Relaxed crystal structures

Tb6YTe8 (Fm-3m), relaxed in r2SCAN+rVV10:
{"group": "Fm-3m", "cell": {"a": 12.251}, "sites": [["Tb", "24d", 0, 0.25, 0.25], ["Y", "4a", 0, 0, 0], ["Te", "8c", 0.25, 0.25, 0.25], ["Te", "24e", 0.2554, 0, 0]]}

TbYAs2 (P4/mmm), relaxed in r2SCAN+rVV10:
{"group": "P4/mmm", "cell": {"a": 4.107, "c": 5.809}, "sites": [["Tb", "1a", 0, 0, 0], ["Y", "1d", 0.5, 0.5, 0.5], ["As", "1c", 0.5, 0.5, 0], ["As", "1b", 0, 0, 0.5]]}

TbYSb2 (P4/mmm), relaxed in r2SCAN+rVV10:
{"group": "P4/mmm", "cell": {"a": 4.377, "c": 6.19}, "sites": [["Tb", "1a", 0, 0, 0], ["Y", "1d", 0.5, 0.5, 0.5], ["Sb", "1c", 0.5, 0.5, 0], ["Sb", "1b", 0, 0, 0.5]]}

Pb6YTe7 (R-3), relaxed in r2SCAN+rVV10:
{"group": "R-3", "cell": {"a": 12.356, "c": 10.837}, "sites": [["Y", "3a", 0, 0, 0], ["Pb", "18f", 0.4297, 0.1453, 0.0007], ["Te", "3b", 0, 0, 0.5], ["Te", "18f", 0.226, 0.1816, 0.8363]]}

Pb7HTe7 (P1), relaxed in r2SCAN+rVV10:
{"group": "P1", "cell": {"a": 7.929, "b": 8, "c": 8.06, "alpha": 98.19, "beta": 99.71, "gamma": 99.96}, "sites": [["Pb", "1a", 0.019, 0.032, 0.024], ["Pb", "1a", 0.1558, 0.6201, 0.339], ["Pb", "1a", 0.311, 0.1656, 0.5756], ["Pb", "1a", 0.4531, 0.7452, 0.879], ["Pb", "1a", 0.5953, 0.315, 0.1643], ["Pb", "1a", 0.7352, 0.8889, 0.4504], ["Pb", "1a", 0.8753, 0.4601, 0.7335], ["Te", "1a", 0.5188, 0.5294, 0.5167], ["Te", "1a", 0.662, 0.0994, 0.8041], ["Te", "1a", 0.8074, 0.67, 0.0928], ["Te", "1a", 0.9481, 0.2488, 0.3799], ["Te", "1a", 0.0898, 0.8297, 0.6856], ["Te", "1a", 0.2381, 0.3655, 0.9154], ["Te", "1a", 0.3776, 0.9497, 0.2277], ["H", "1a", 0.2101, 0.4972, 0.1236]]}

TbBiTe (P4/nmm), relaxed in r2SCAN+rVV10:
{"group": "P4/nmm", "origin": 2, "cell": {"a": 4.362, "c": 9.334}, "sites": [["Bi", "2a", 0.75, 0.25, 0], ["Tb", "2c", 0.25, 0.25, 0.2842], ["Te", "2c", 0.25, 0.25, 0.6248]]}

Tb4Y12As15Te (Im-3m), relaxed in r2SCAN+rVV10:
{"group": "Im-3m", "cell": {"a": 11.657}, "sites": [["Te", "2a", 0, 0, 0], ["As", "6b", 0, 0.5, 0.5], ["As", "24h", 0, 0.2498, 0.2498], ["Y", "12e", 0.2597, 0, 0], ["Y", "12d", 0.25, 0, 0.5], ["Tb", "8c", 0.25, 0.25, 0.25]]}

TbYB4 (P6/mmm), relaxed in r2SCAN+rVV10:
{"group": "P6/mmm", "cell": {"a": 3.298, "c": 7.752}, "sites": [["Tb", "1a", 0, 0, 0], ["Y", "1b", 0, 0, 0.5], ["B", "4h", "1/3", "2/3", 0.2512]]}

TbYPt6 (Fm-3m), relaxed in r2SCAN+rVV10:
{"group": "Fm-3m", "cell": {"a": 8.167}, "sites": [["Tb", "4a", 0, 0, 0], ["Y", "4b", 0.5, 0.5, 0.5], ["Pt", "24d", 0, 0.25, 0.25]]}

TbYSb2 (P4/mmm), relaxed in r2SCAN:
{"group": "P4/mmm", "cell": {"a": 4.393, "c": 6.212}, "sites": [["Tb", "1a", 0, 0, 0], ["Y", "1d", 0.5, 0.5, 0.5], ["Sb", "1c", 0.5, 0.5, 0], ["Sb", "1b", 0, 0, 0.5]]}

TbYSb2 (R-3m), relaxed in r2SCAN+rVV10:
{"group": "R-3m", "cell": {"a": 4.377, "c": 21.439}, "sites": [["Tb", "3a", 0, 0, 0], ["Y", "3b", 0, 0, 0.5], ["Sb", "6c", 0, 0, 0.2499]]}

TbYSb2 (P-3m1), relaxed in r2SCAN+rVV10:
{"group": "P-3m1", "cell": {"a": 4.343, "c": 7.48}, "sites": [["Tb", "1a", 0, 0, 0], ["Y", "1b", 0, 0, 0.5], ["Sb", "2d", "1/3", "2/3", 0.2503]]}
